Relaxed point defects in WMg3Cu4O8 (R-3m)

Each is one defect in a periodic cell, named by the atoms that it adds and removes. Nearby atoms may have rearranged, and its site needn't be the most stable one. Unless it was free, the lattice is the bulk crystal's, which may come from another functional.

One interstitial W atom (Cu24Mg18O48W7, charge +6), loosely relaxed in r2SCAN:
97
Lattice="3.0656 8.8495 -5.7019 9.1967 1.7699 5.7019 9.1967 -1.7699 -5.7019" pbc="T T T"
Cu 10.778 7.858 -8.515
Cu 13.79 7.888 -8.531
Cu 7.648 7.963 -8.536
Cu 12.349 5.629 -8.431
O 10.877 2.719 -6.694
O 12.277 5.201 -6.674
O 9.213 5.276 -6.739
O 15.314 5.272 -6.728
O 7.77 8.042 -6.735
O 10.624 8.017 -6.72
O 13.894 8.014 -6.725
O 16.768 8.043 -6.728
Mg 15.26 3.539 -5.663
Mg 9.269 3.552 -5.69
Mg 7.719 6.198 -5.726
Mg 10.732 6.204 -5.667
Mg 16.811 6.193 -5.715
W 9.188 8.835 -5.711
Mg 12.257 8.842 -5.686
Mg 10.787 0.961 -5.59
W 12.277 3.567 -5.627
Mg 13.805 6.206 -5.647
Mg 7.662 0.893 -5.53
O 7.476 4.346 -4.726
O 17.052 4.328 -4.72
O 10.846 4.366 -4.652
O 18.435 7.039 -4.742
O 6.125 7.067 -4.735
O 9.184 7.192 -4.694
O 15.346 7.204 -4.691
O 7.858 -1.01 -4.624
O 10.568 -0.985 -4.641
O 9.199 1.804 -4.634
O 6.106 2.039 -4.629
O 12.29 1.952 -4.598
O 4.609 4.415 -4.599
O 13.694 4.369 -4.635
O 12.263 7.09 -4.593
O 3.106 7.196 -4.581
Cu 10.436 4.315 -2.886
Cu 14.067 4.323 -2.861
Cu 16.915 4.348 -2.91
Cu 7.601 4.35 -2.919
Cu 9.1 6.889 -2.921
Cu 15.398 6.94 -2.91
Cu 6.091 7.036 -2.873
Cu 18.452 7.024 -2.881
Cu 13.798 -0.808 -2.838
Cu 12.326 1.735 -2.801
Cu 3.033 1.821 -2.81
Cu 9.188 1.842 -2.793
Cu 15.365 1.82 -2.77
Cu 6.076 1.892 -2.817
Cu 4.773 4.266 -2.754
Cu 12.269 7.223 -2.77
Cu 19.776 4.193 -2.747
O 7.627 4.392 -1.092
O 16.861 4.408 -1.079
O 10.556 4.458 -1.063
O 9.138 6.884 -1.1
O 15.36 6.902 -1.092
O 10.872 9.912 -1.062
O 13.667 9.895 -1.067
O 6.102 1.636 -1.023
O 12.273 1.653 -0.992
O 3.04 1.805 -0.959
O 9.17 1.8 -0.959
O 18.399 1.793 -1.043
O 4.471 4.48 -0.989
O 13.95 4.459 -1.041
O 15.376 1.819 -0.905
O 12.248 7.123 -0.669
Mg 10.436 8.139 -0.433
Mg 14.075 8.142 -0.363
Mg 12.247 5.003 -0.308
W 9.008 5.188 -0.211
W 15.493 5.216 -0.199
W 18.414 0.215 -0.137
W 12.262 -0.007 -0.03
Mg 3.11 0.052 0.044
Mg 15.303 0.036 0.068
Mg 7.607 2.578 0.062
Mg 10.708 2.6 0.06
Mg 13.797 2.611 0.098
Mg 4.602 2.655 0.067
O 7.529 0.783 1.039
O 10.854 0.785 1.032
O 12.243 3.557 1.029
O 9.192 3.767 1.02
O 4.746 0.802 1.064
O 13.655 0.788 1.069
O 6.15 3.558 1.084
O 10.701 6.137 1.108
W 12.23 7.133 1.423
Cu 10.629 0.933 2.814
Cu 7.761 0.998 2.815
Cu 9.15 3.677 2.83

One interstitial W atom (Cu24Mg18O48W7, charge +5, atomic moments summing to 0.9 μB), loosely relaxed in r2SCAN:
97
Lattice="3.0656 8.8495 -5.7019 9.1967 1.7699 5.7019 9.1967 -1.7699 -5.7019" pbc="T T T"
Cu 10.874 7.93 -8.52
Cu 10.671 2.508 -8.443
Cu 9.486 5.146 -8.422
Cu 12.358 5.498 -8.447
O 12.306 5.174 -6.659
O 15.326 5.217 -6.693
O 7.8 8.037 -6.711
O 10.669 7.982 -6.689
O 14.027 7.98 -6.706
O 10.881 2.73 -6.647
O 9.217 5.252 -6.624
O 16.93 7.934 -6.643
Mg 16.859 6.091 -5.763
Mg 7.69 6.212 -5.753
W 12.318 3.532 -5.653
Mg 13.858 6.151 -5.653
W 9.244 8.809 -5.696
W 15.405 8.782 -5.66
Mg 10.799 0.95 -5.586
Mg 9.286 3.548 -5.551
Mg 15.304 3.492 -5.629
Mg 10.767 6.172 -5.611
Mg 4.745 6.298 -5.599
Mg 12.315 8.798 -5.619
Mg 7.692 0.897 -5.533
O 17.061 4.293 -4.751
O 7.853 -0.995 -4.669
O 6.074 2.081 -4.671
O 7.361 4.35 -4.74
O 10.564 -0.921 -4.646
O 9.208 1.781 -4.616
O 12.323 1.926 -4.59
O 13.729 4.341 -4.593
O 10.91 4.359 -4.597
O 3.929 4.809 -4.563
O 18.79 6.845 -4.613
O 12.347 7.041 -4.608
O 6.228 7.105 -4.635
O 15.46 7.112 -4.642
O 9.219 7.189 -4.635
O 3.203 7.372 -4.597
Cu 8.539 6.74 -2.963
Cu 16.919 4.284 -2.933
Cu 7.173 4.521 -2.917
Cu 4.589 -0.786 -2.823
Cu 10.644 -0.817 -2.81
Cu 9.269 1.657 -2.779
Cu 12.3 1.752 -2.788
Cu 5.997 1.892 -2.844
Cu 15.368 1.879 -2.804
Cu 10.876 4.425 -2.792
Cu 13.799 4.493 -2.776
Cu 4.396 4.579 -2.813
Cu 12.481 6.896 -2.801
Cu 15.231 6.934 -2.843
Cu 6.116 7.005 -2.81
Cu 7.787 9.711 -2.774
Cu 3.058 1.647 -2.731
Mg 10.447 8.176 -1.975
O 7.7 4.366 -1.15
O 18.447 1.799 -1.071
O 16.881 4.426 -1.105
O 9.158 6.877 -1.146
O 10.867 9.942 -1.138
O 12.351 1.547 -0.988
O 6.137 1.585 -1.041
O 15.389 1.894 -0.952
O 4.509 4.463 -0.983
O 10.698 4.47 -0.992
O 15.197 6.958 -1.01
O 13.708 9.794 -0.991
O 9.26 1.685 -0.942
O 3.072 1.766 -0.902
O 13.807 4.554 -0.936
O 11.937 7.302 -0.934
W 15.475 5.213 -0.269
W 9.084 5.145 -0.225
Mg 15.4 0.088 -0.039
Mg 7.664 2.547 -0.046
Mg 10.763 2.544 0.037
Mg 3.139 0.036 0.11
Mg 4.638 2.624 0.066
Mg 13.81 2.6 0.089
Mg 12.249 5.065 0.222
W 11.198 7.689 0.841
O 9.172 3.666 0.96
O 10.973 0.705 1.107
O 13.793 0.741 1.071
O 4.807 0.793 1.11
O 7.572 0.775 1.085
O 12.256 3.355 1.129
O 6.201 3.504 1.061
O 10.544 5.914 1.107
Cu 7.561 1.681 2.728
Cu 9.267 3.646 2.791
Cu 10.889 1.008 2.902
W 9.268 1.964 5.543

O in place of one Cu atom (Cu23Mg18O49W6, charge -1), loosely relaxed in r2SCAN:
96
Lattice="3.0656 8.8495 -5.7019 9.1967 1.7699 5.7019 9.1967 -1.7699 -5.7019" pbc="T T T"
Cu 12.192 5.404 -8.559
Cu 10.735 7.785 -8.579
Cu 13.873 7.841 -8.596
Cu 9.276 5.349 -8.541
O 7.824 8.033 -6.835
O 10.622 8.026 -6.769
O 13.908 8.017 -6.778
O 16.741 8.016 -6.78
O 10.842 2.727 -6.733
O 12.255 5.191 -6.743
O 9.21 5.316 -6.691
O 15.321 5.353 -6.699
Mg 10.726 0.894 -5.666
Mg 9.193 3.539 -5.695
W 12.262 3.56 -5.727
Mg 10.72 6.206 -5.681
Mg 13.783 6.22 -5.683
Mg 16.863 6.224 -5.685
Mg 7.646 0.899 -5.623
Mg 4.581 6.182 -5.639
Mg 7.674 6.184 -5.64
O 7.783 -0.977 -4.699
O 10.618 -0.979 -4.715
O 9.214 1.786 -4.663
O 12.264 1.919 -4.675
O 4.694 4.339 -4.661
O 7.568 4.339 -4.656
O 10.856 4.357 -4.666
O 13.676 4.364 -4.676
O 16.96 4.374 -4.675
O 6.125 7.132 -4.718
O 12.246 7.089 -4.694
O 18.4 7.094 -4.692
O 3.069 7.238 -4.686
O 9.189 7.237 -4.682
O 15.325 7.282 -4.723
O 6.137 1.946 -4.641
O 15.334 7.553 -3.257
Cu 12.259 1.896 -2.858
Cu 13.832 4.292 -2.852
Cu 6.123 7.194 -2.856
Cu 9.263 7.161 -2.855
Cu 7.581 9.616 -2.895
Cu 10.695 9.578 -2.875
Cu 9.217 1.849 -2.815
Cu 3.046 1.911 -2.83
Cu 6.15 1.919 -2.828
Cu 15.315 1.872 -2.823
Cu 4.537 4.233 -2.847
Cu 7.714 4.239 -2.841
Cu 16.818 4.277 -2.849
Cu 10.695 4.354 -2.846
Cu 12.169 7.113 -2.843
Cu 14.009 8.974 -2.8
Cu 16.689 9.021 -2.825
O 10.825 9.8 -1.067
O 13.62 9.812 -1.149
O 6.137 1.683 -1.025
O 18.371 1.691 -1.021
O 3.061 1.809 -0.994
O 9.212 1.799 -0.964
O 12.257 1.803 -1.042
O 15.306 1.802 -0.975
O 4.478 4.497 -1.038
O 7.779 4.493 -1.032
O 10.595 4.503 -1.028
O 13.91 4.487 -1.036
O 16.749 4.476 -1.031
O 9.189 6.963 -1.037
O 12.242 7.091 -0.995
O 15.331 6.968 -0.93
Mg 3.061 0.009 -0.08
W 6.111 -0.004 -0.089
W 12.259 0.14 -0.137
W 15.329 5.378 -0.083
Mg 9.195 0.004 -0.009
Mg 15.321 0.009 -0.018
Mg 4.597 2.667 0.035
Mg 6.126 5.33 -0.026
W 9.184 5.337 -0.011
Mg 12.259 5.319 -0.009
Mg 10.729 7.981 0.019
Mg 7.66 2.656 0.052
Mg 10.706 2.69 0.082
Mg 13.82 2.705 0.102
O 4.706 0.795 0.987
O 7.533 0.799 1.004
O 10.892 0.761 1.012
O 13.631 0.766 1.009
O 6.124 3.575 1.028
O 12.243 3.579 1.035
O 10.599 6.136 1.033
O 9.18 3.706 1.054
Cu 9.148 3.697 2.879
Cu 10.762 6.084 2.854
W 9.212 1.773 5.611

O in place of one Cu atom (Cu23Mg18O49W6, charge -3), loosely relaxed in r2SCAN:
96
Lattice="3.0656 8.8495 -5.7019 9.1967 1.7699 5.7019 9.1967 -1.7699 -5.7019" pbc="T T T"
Cu 10.77 2.802 -8.562
Cu 9.442 5.292 -8.575
Cu 11.99 5.309 -8.57
Cu 10.762 7.774 -8.56
Cu 16.845 7.942 -8.539
O 7.77 8.019 -6.829
O 10.6 8.015 -6.754
O 13.838 8.099 -6.789
O 10.834 2.727 -6.733
O 12.257 5.177 -6.736
O 9.289 5.296 -6.661
O 15.359 5.334 -6.672
O 16.732 8.044 -6.71
Mg 13.764 6.233 -5.777
Mg 10.721 0.891 -5.718
Mg 9.191 3.528 -5.675
W 12.264 3.552 -5.707
Mg 15.325 3.554 -5.701
Mg 7.676 6.146 -5.673
Mg 4.611 6.183 -5.674
Mg 6.125 8.844 -5.715
Mg 10.732 6.204 -5.648
W 15.294 8.849 -5.62
Mg 16.842 6.282 -5.493
O 18.593 7.112 -4.78
O 15.13 7.28 -4.768
O 7.78 -0.956 -4.684
O 10.624 -0.934 -4.696
O 9.195 1.759 -4.709
O 6.113 1.9 -4.659
O 12.255 1.899 -4.659
O 7.557 4.331 -4.655
O 13.689 4.37 -4.673
O 6.158 7.091 -4.682
O 12.236 7.097 -4.717
O 3.084 7.21 -4.698
O 9.166 7.228 -4.673
O 4.679 4.329 -4.65
O 10.864 4.344 -4.639
O 16.956 4.338 -4.615
O 16.741 6.895 -3.071
Cu 10.675 -0.729 -2.888
Cu 9.172 1.779 -2.862
Cu 13.806 4.336 -2.852
Cu 12.224 7.071 -2.874
Cu 12.262 1.767 -2.839
Cu 15.272 1.753 -2.835
Cu 6.115 1.898 -2.848
Cu 4.563 4.268 -2.837
Cu 7.662 4.358 -2.834
Cu 10.704 4.449 -2.828
Cu 16.702 5.016 -2.837
Cu 6.226 7.108 -2.823
Cu 9.121 7.108 -2.841
Cu 16.674 8.777 -2.752
O 10.889 9.835 -1.102
O 6.099 1.663 -1.045
O 12.249 1.675 -1.027
O 18.391 1.658 -1.045
O 3.064 1.781 -0.998
O 9.147 1.799 -1.021
O 15.303 1.769 -0.983
O 4.483 4.478 -1.023
O 7.764 4.504 -1.016
O 10.583 4.519 -1.018
O 13.88 4.454 -1.03
O 16.73 4.465 -1.026
O 9.163 6.946 -1.017
O 12.287 7.066 -1.029
O 13.716 9.795 -1.04
O 15.29 6.936 -0.935
W 6.075 -0.027 -0.101
Mg 10.711 2.677 -0.053
W 15.313 5.337 -0.089
Mg 10.773 7.954 -0.111
Mg 9.168 0.026 -0.02
Mg 15.316 0.012 -0.025
Mg 4.582 2.652 0.035
Mg 7.639 2.661 0.007
Mg 16.836 2.663 0.009
Mg 12.249 5.303 -0.001
W 12.265 10.615 -0.008
Mg 13.771 2.639 0.065
W 9.158 5.351 0.073
O 4.706 0.792 1.025
O 7.502 0.814 0.982
O 10.777 0.892 1.017
O 6.112 3.544 1.015
O 12.221 3.552 1.015
O 9.189 3.67 1.033
O 10.63 6.158 1.029
O 13.627 0.775 1.105
Cu 7.609 0.924 2.794
Cu 10.707 0.991 2.837
Cu 9.266 3.462 2.838
Cu 12.209 3.589 2.857

O in place of one Cu atom (Cu23Mg18O49W6, charge -2, atomic moments summing to 0.9 μB), loosely relaxed in r2SCAN:
96
Lattice="3.0656 8.8495 -5.7019 9.1967 1.7699 5.7019 9.1967 -1.7699 -5.7019" pbc="T T T"
Cu 9.416 5.286 -8.571
Cu 12.14 5.305 -8.57
Cu 10.786 7.908 -8.569
Cu 16.828 7.943 -8.542
O 7.776 8.024 -6.831
O 10.6 8.019 -6.763
O 13.85 8.097 -6.786
O 10.846 2.726 -6.727
O 12.248 5.165 -6.748
O 9.289 5.298 -6.67
O 15.348 5.33 -6.68
O 16.73 8.044 -6.711
Mg 13.764 6.242 -5.782
Mg 10.717 0.892 -5.706
Mg 9.187 3.531 -5.677
W 12.264 3.541 -5.68
Mg 15.324 3.555 -5.708
Mg 7.673 6.147 -5.664
Mg 4.607 6.177 -5.666
Mg 10.731 6.209 -5.657
Mg 6.122 8.846 -5.71
W 15.297 8.84 -5.606
Mg 16.845 6.274 -5.539
O 18.583 7.113 -4.762
O 15.144 7.269 -4.756
O 7.791 -0.959 -4.688
O 10.607 -0.943 -4.695
O 9.193 1.759 -4.708
O 6.111 1.913 -4.662
O 12.252 1.903 -4.654
O 7.553 4.334 -4.66
O 13.673 4.369 -4.676
O 6.15 7.095 -4.689
O 12.236 7.095 -4.717
O 3.08 7.227 -4.686
O 9.166 7.23 -4.677
O 4.682 4.331 -4.65
O 10.859 4.347 -4.641
O 16.96 4.347 -4.625
O 16.753 6.893 -3.053
Cu 10.701 -0.737 -2.888
Cu 9.167 1.776 -2.861
Cu 1.597 4.438 -2.851
Cu 13.804 4.358 -2.854
Cu 12.215 7.088 -2.871
Cu 10.698 9.704 -2.906
Cu 12.254 1.742 -2.83
Cu 15.268 1.771 -2.836
Cu 6.132 1.899 -2.849
Cu 4.574 4.276 -2.837
Cu 7.653 4.35 -2.839
Cu 10.696 4.456 -2.831
Cu 16.713 4.98 -2.846
Cu 6.198 7.112 -2.831
Cu 9.148 7.125 -2.844
Cu 16.684 8.784 -2.746
O 10.883 9.828 -1.099
O 6.099 1.664 -1.045
O 12.253 1.663 -1.015
O 18.389 1.656 -1.042
O 3.051 1.781 -0.993
O 9.148 1.801 -1.02
O 15.304 1.772 -0.983
O 4.468 4.485 -1.024
O 7.764 4.505 -1.021
O 10.58 4.519 -1.021
O 13.877 4.46 -1.034
O 16.732 4.473 -1.026
O 9.167 6.951 -1.02
O 12.281 7.074 -1.024
O 13.697 9.796 -1.037
O 15.285 6.941 -0.947
W 6.072 -0.02 -0.096
W 15.309 5.347 -0.097
Mg 10.768 7.95 -0.087
Mg 9.168 0.025 -0.025
Mg 15.313 0.011 -0.029
Mg 4.585 2.651 0.026
Mg 7.638 2.658 0.015
Mg 10.711 2.674 -0.049
Mg 16.825 2.675 0.014
Mg 12.246 5.304 -0.001
Mg 13.77 2.644 0.067
W 9.154 5.346 0.057
O 4.703 0.793 1.023
O 7.502 0.81 0.983
O 10.775 0.882 1.021
O 6.104 3.554 1.014
O 12.217 3.554 1.022
O 9.185 3.675 1.034
O 10.623 6.15 1.036
O 13.629 0.772 1.11
Cu 10.668 0.953 2.838
Cu 9.271 3.484 2.839
Cu 12.189 3.603 2.862
W 9.198 1.777 5.665

O in place of one Mg atom (Cu24Mg17O49W6, charge -2), loosely relaxed in r2SCAN:
96
Lattice="3.0656 8.8495 -5.7019 9.1967 1.7699 5.7019 9.1967 -1.7699 -5.7019" pbc="T T T"
Cu 9.17 5.339 -8.526
Cu 12.271 5.374 -8.549
O 8.028 8.106 -6.903
O 10.841 2.783 -6.767
O 12.275 5.225 -6.729
O 9.173 5.331 -6.686
O 13.9 8.01 -6.739
O 16.752 8.005 -6.734
O 10.684 8.057 -6.711
O 15.332 5.343 -6.47
Mg 10.753 0.864 -5.76
Mg 7.648 6.274 -5.772
Mg 9.2 3.534 -5.737
W 12.251 3.559 -5.739
Mg 10.715 6.247 -5.71
W 6.134 3.542 -5.584
Mg 15.321 3.539 -5.603
Mg 13.769 6.22 -5.614
Mg 16.879 6.221 -5.608
O 6.11 7.472 -5.268
O 7.73 -0.937 -4.681
O 6.118 1.838 -4.669
O 9.224 1.773 -4.734
O 12.251 1.92 -4.706
O 4.635 4.26 -4.668
O 10.835 4.382 -4.695
O 12.256 7.097 -4.671
O 18.393 7.085 -4.66
O 3.111 7.217 -4.673
O 9.156 7.239 -4.671
O 10.486 -0.873 -4.635
O 7.619 4.232 -4.634
O 17.02 4.349 -4.61
O 13.628 4.355 -4.628
O 15.325 7.298 -4.62
O 6.176 6.35 -4.251
Cu 15.303 1.75 -2.861
Cu 9.228 1.771 -2.89
Cu 12.234 1.755 -2.901
Cu 1.687 4.255 -2.877
Cu 10.688 4.451 -2.888
Cu 7.717 -0.878 -2.843
Cu 10.576 -0.711 -2.839
Cu 13.95 -0.721 -2.832
Cu 6.163 1.822 -2.848
Cu 4.513 4.269 -2.838
Cu 7.656 4.398 -2.819
Cu 13.844 4.435 -2.835
Cu 16.805 4.42 -2.812
Cu 9.183 7.133 -2.843
Cu 12.249 7.097 -2.839
Cu 15.343 7.076 -2.812
Cu 6.164 6.86 -2.542
O 3.073 2.063 -1.19
O 13.434 9.858 -1.207
O 12.258 1.635 -1.088
O 18.359 1.674 -1.053
O 10.587 4.514 -1.073
O 6.169 1.698 -1.034
O 9.211 1.8 -1.047
O 15.306 1.77 -1.029
O 7.762 4.524 -1.003
O 13.955 4.494 -1.034
O 16.714 4.488 -1.007
O 4.51 4.569 -1.025
O 15.334 6.892 -0.998
O 9.179 6.969 -1.018
O 12.265 7.096 -1
O 10.771 9.811 -1.002
W 12.262 0.001 -0.065
Mg 10.722 2.666 -0.053
Mg 13.796 2.665 -0.053
Mg 12.267 5.301 -0.087
Mg 13.803 8.011 -0.059
W 0.059 0.029 0
W 6.075 0.043 0.004
Mg 9.17 0.023 -0.003
Mg 15.354 0.014 0.01
Mg 4.576 2.646 -0.044
Mg 16.859 2.639 -0.008
Mg 7.668 2.651 0.009
W 9.203 5.332 0.007
Mg 10.742 8.01 0.004
O 12.248 3.54 0.901
O 7.607 0.844 1.022
O 10.852 0.847 0.961
O 13.659 0.84 0.971
O 6.119 3.543 1.003
O 9.215 3.675 1.015
O 10.635 6.126 1.01
O 4.844 0.907 1.072
Cu 10.662 0.892 2.749
Cu 12.252 3.71 2.735
Cu 13.864 0.865 2.759
Cu 9.185 3.549 2.833
Cu 7.618 0.89 2.864

O in place of one Mg atom (Cu24Mg17O49W6, charge -1, atomic moments summing to 1 μB), loosely relaxed in r2SCAN:
96
Lattice="3.0656 8.8495 -5.7019 9.1967 1.7699 5.7019 9.1967 -1.7699 -5.7019" pbc="T T T"
Cu 12.237 5.368 -8.556
Cu 10.765 7.959 -8.55
Cu 9.212 5.328 -8.538
O 8.011 8.07 -6.891
O 10.841 2.773 -6.765
O 12.279 5.213 -6.734
O 9.196 5.318 -6.701
O 13.905 8.007 -6.742
O 16.747 8.003 -6.733
O 10.676 8.056 -6.72
O 15.328 5.343 -6.444
Mg 7.667 6.251 -5.799
Mg 10.741 0.874 -5.748
Mg 9.201 3.537 -5.735
W 12.253 3.561 -5.731
Mg 10.717 6.244 -5.714
W 6.138 3.536 -5.606
Mg 15.324 3.532 -5.597
Mg 13.766 6.225 -5.6
Mg 16.882 6.224 -5.592
O 6.098 7.467 -5.235
O 7.737 -0.946 -4.685
O 9.21 1.781 -4.731
O 6.122 1.859 -4.661
O 12.251 1.914 -4.706
O 4.658 4.309 -4.673
O 7.606 4.275 -4.653
O 10.84 4.374 -4.692
O 12.248 7.098 -4.679
O 18.404 7.087 -4.667
O 3.117 7.212 -4.68
O 9.154 7.226 -4.675
O 10.49 -0.875 -4.639
O 13.624 4.348 -4.621
O 17.025 4.341 -4.616
O 15.324 7.309 -4.614
O 6.208 6.433 -4.201
Cu 13.673 9.679 -2.954
Cu 9.21 1.793 -2.888
Cu 12.24 1.75 -2.896
Cu 15.316 1.762 -2.855
Cu 1.604 4.398 -2.881
Cu 10.686 4.438 -2.884
Cu 12.23 7.098 -2.851
Cu 16.972 9.658 -2.942
Cu 13.904 -0.751 -2.836
Cu 10.611 -0.736 -2.845
Cu 6.197 1.803 -2.844
Cu 4.547 4.346 -2.846
Cu 7.705 4.325 -2.832
Cu 13.831 4.417 -2.827
Cu 16.822 4.386 -2.817
Cu 9.228 7.137 -2.848
Cu 15.336 7.095 -2.81
Cu 10.701 9.733 -2.845
Cu 6.164 6.932 -2.508
O 3.073 2.063 -1.191
O 13.449 9.83 -1.198
O 12.258 1.646 -1.079
O 18.369 1.666 -1.055
O 10.597 4.507 -1.066
O 6.155 1.685 -1.033
O 9.206 1.804 -1.048
O 15.31 1.782 -1.024
O 7.762 4.517 -1.017
O 13.948 4.503 -1.026
O 16.711 4.494 -1.016
O 4.511 4.559 -1.027
O 15.334 6.916 -0.999
O 9.173 6.966 -1.026
O 12.246 7.086 -1.016
O 10.779 9.817 -1.01
W 12.259 0.007 -0.063
Mg 12.262 5.314 -0.068
Mg 13.781 8.003 -0.114
W 0.064 0.024 -0.003
W 6.07 0.032 0.004
Mg 9.167 0.022 -0.016
Mg 15.354 0.014 -0.002
Mg 4.586 2.648 -0.026
Mg 7.666 2.645 0.011
Mg 16.863 2.635 -0.005
Mg 10.72 2.666 -0.041
Mg 13.796 2.661 -0.041
W 9.199 5.328 -0.013
Mg 10.739 8.011 -0.008
O 12.255 3.549 0.928
O 7.598 0.831 1.017
O 10.846 0.846 0.963
O 13.662 0.839 0.975
O 6.124 3.537 1.01
O 9.212 3.682 1.015
O 10.628 6.131 1.005
O 4.831 0.89 1.071
Cu 12.262 3.726 2.747
Cu 9.139 3.541 2.831

O in place of one W atom (Cu24Mg18O49W5, charge -2, atomic moments summing to 3.8 μB), loosely relaxed in r2SCAN:
96
Lattice="3.0656 8.8495 -5.7019 9.1967 1.7699 5.7019 9.1967 -1.7699 -5.7019" pbc="T T T"
Cu 12.337 5.334 -8.523
O 10.879 2.768 -6.753
O 12.284 5.206 -6.711
O 9.197 5.302 -6.691
O 15.337 5.312 -6.683
O 7.844 8.024 -6.719
O 10.647 8.013 -6.688
O 13.875 8.007 -6.678
O 16.689 8.035 -6.718
Mg 10.669 0.753 -5.726
W 6.133 3.52 -5.674
Mg 9.193 3.524 -5.711
W 12.255 3.527 -5.693
Mg 15.321 3.543 -5.696
Mg 7.663 6.188 -5.693
Mg 10.744 6.194 -5.708
Mg 13.791 6.194 -5.674
Mg 16.858 6.196 -5.694
Mg 6.021 8.837 -5.726
Mg 12.259 8.842 -5.717
W 9.199 8.85 -5.664
W 15.321 8.856 -5.672
O 3.096 8.351 -5.24
O 9.208 1.812 -4.706
O 6.087 1.915 -4.656
O 12.301 1.935 -4.671
O 7.554 4.348 -4.655
O 4.708 4.387 -4.68
O 10.85 4.365 -4.667
O 13.694 4.369 -4.664
O 6.168 7.042 -4.669
O 18.358 7.031 -4.674
O 12.255 7.072 -4.669
O 16.976 4.328 -4.649
O 3.073 7.072 -4.636
O 9.222 7.211 -4.646
O 15.316 7.22 -4.641
O 7.387 -0.758 -4.532
O 11.004 -0.758 -4.521
Cu 6.103 1.648 -2.859
Cu 12.317 1.677 -2.866
Cu 3.114 1.792 -2.881
Cu 9.196 1.795 -2.883
Cu 15.238 1.789 -2.882
Cu 4.617 4.512 -2.866
Cu 10.739 4.489 -2.852
Cu 4.727 -0.872 -2.839
Cu 7.46 -0.778 -2.805
Cu 10.93 -0.803 -2.794
Cu 13.674 -0.828 -2.842
Cu 13.795 4.434 -2.847
Cu 16.843 4.445 -2.839
Cu 7.65 4.464 -2.843
Cu 6.154 7.04 -2.835
Cu 9.2 7.019 -2.841
Cu 12.23 7.019 -2.839
Cu 15.406 7.029 -2.837
Cu 18.351 7.04 -2.84
O 18.393 1.964 -1.179
O 10.463 9.573 -1.22
O 14.062 9.577 -1.222
O 3.136 1.794 -1.053
O 15.241 1.788 -1.057
O 6.143 1.619 -1.034
O 12.243 1.625 -1.039
O 9.191 1.776 -1.045
O 4.487 4.521 -1.046
O 7.765 4.482 -1.025
O 10.604 4.489 -1.033
O 13.904 4.503 -1.029
O 16.718 4.5 -1.024
O 9.156 6.893 -1.029
O 15.362 6.91 -1.027
O 12.243 7.036 -1.004
Mg 10.717 8.012 -0.083
Mg 13.811 8.001 -0.101
Mg 15.434 -0.011 -0.035
Mg 16.913 2.531 -0.036
Mg 7.66 2.647 -0.035
Mg 10.72 2.648 -0.037
Mg 4.601 2.652 -0.03
Mg 13.79 2.653 -0.012
W 9.193 5.295 0.019
Mg 12.265 5.316 0.008
O 7.601 0.845 1.013
O 10.787 0.848 1.01
O 6.121 3.532 0.973
O 12.251 3.539 0.975
O 9.189 3.628 1.018
O 10.596 6.108 1.04
O 4.79 0.82 1.072
O 13.587 0.826 1.078
Cu 7.83 0.988 2.824
Cu 10.568 1.004 2.821
Cu 9.196 3.344 2.837
Cu 10.731 6.199 2.846

O in place of one W atom (Cu24Mg18O49W5, charge -4, atomic moments summing to 2 μB), loosely relaxed in r2SCAN:
96
Lattice="3.0656 8.8495 -5.7019 9.1967 1.7699 5.7019 9.1967 -1.7699 -5.7019" pbc="T T T"
Cu 9.091 5.401 -8.471
Cu 12.398 5.912 -8.513
Cu 10.805 7.952 -8.518
Cu 13.853 7.96 -8.509
O 10.847 2.952 -6.898
O 12.291 5.364 -6.666
O 15.355 5.364 -6.659
O 7.861 8.028 -6.747
O 10.665 8.009 -6.684
O 13.875 7.991 -6.678
O 16.747 7.995 -6.744
O 9.181 5.387 -6.63
W 12.25 3.606 -5.892
Mg 9.193 3.575 -5.73
Mg 7.635 6.216 -5.661
Mg 16.895 6.199 -5.659
Mg 4.527 6.359 -5.718
Mg 10.711 0.766 -5.639
W 6.107 3.553 -5.606
Mg 10.739 6.235 -5.611
Mg 13.814 6.219 -5.568
Mg 18.516 8.871 -5.612
O 12.287 1.998 -4.807
O 6.172 1.854 -4.729
O 9.241 1.851 -4.742
O 10.88 4.378 -4.687
O 13.691 4.365 -4.691
O 16.944 4.319 -4.645
O 7.573 4.367 -4.64
O 6.186 7.091 -4.646
O 12.265 7.132 -4.578
O 18.359 7.062 -4.603
O 9.218 7.271 -4.59
O 15.354 7.266 -4.626
O 10.968 -0.77 -4.529
O 7.417 -0.63 -4.509
O 4.746 4.186 -4.534
O 3.255 6.417 -4.158
Cu 12.324 1.799 -2.976
Cu 4.158 5.258 -2.951
Cu 13.67 -0.867 -2.881
Cu 6.347 1.561 -2.932
Cu 15.285 1.738 -2.943
Cu 9.198 1.83 -2.916
Cu 13.791 4.382 -2.865
Cu 10.784 4.473 -2.862
Cu 16.854 9.704 -2.864
Cu 7.819 4.388 -2.84
Cu 16.774 4.465 -2.839
Cu 9.308 7.066 -2.768
Cu 15.396 7.146 -2.793
Cu 6.168 7.164 -2.81
Cu 12.182 7.073 -2.735
O 18.534 2.303 -1.387
O 4.505 4.592 -1.191
O 10.477 9.511 -1.188
O 14.074 9.59 -1.224
O 6.158 1.607 -1.101
O 12.286 1.611 -1.141
O 15.334 1.731 -1.107
O 3.113 1.805 -1.09
O 9.215 1.752 -1.083
O 7.778 4.491 -1.026
O 10.617 4.508 -1.03
O 13.917 4.503 -1.04
O 16.723 4.558 -1.034
O 15.299 6.926 -0.973
O 9.223 6.882 -0.944
O 12.206 7.038 -0.888
O 11.476 9.963 -0.218
W 12.285 0.004 -0.063
Mg 7.658 2.647 -0.096
Mg 10.739 2.635 -0.094
Mg 13.854 2.639 -0.066
Mg 16.97 2.599 -0.112
Mg 4.589 2.695 -0.126
Mg 2.928 0.018 -0.027
W 6.126 0.012 0.003
Mg 9.207 0.006 0.002
Mg 6.12 5.329 -0.036
W 9.214 5.28 0.075
Mg 12.276 5.287 0.061
Mg 10.867 8.028 0.331
O 6.103 3.534 0.904
O 12.271 3.47 0.929
O 10.855 0.849 0.959
O 13.636 0.829 1.008
O 4.783 0.868 1.016
O 7.609 0.871 0.965
O 9.168 3.542 0.955
O 10.54 5.939 1.254
Cu 7.768 0.907 2.773
Cu 10.726 0.963 2.783
Cu 9.214 3.085 2.786
Cu 12.254 3.45 2.782
Cu 10.181 5.301 3.07
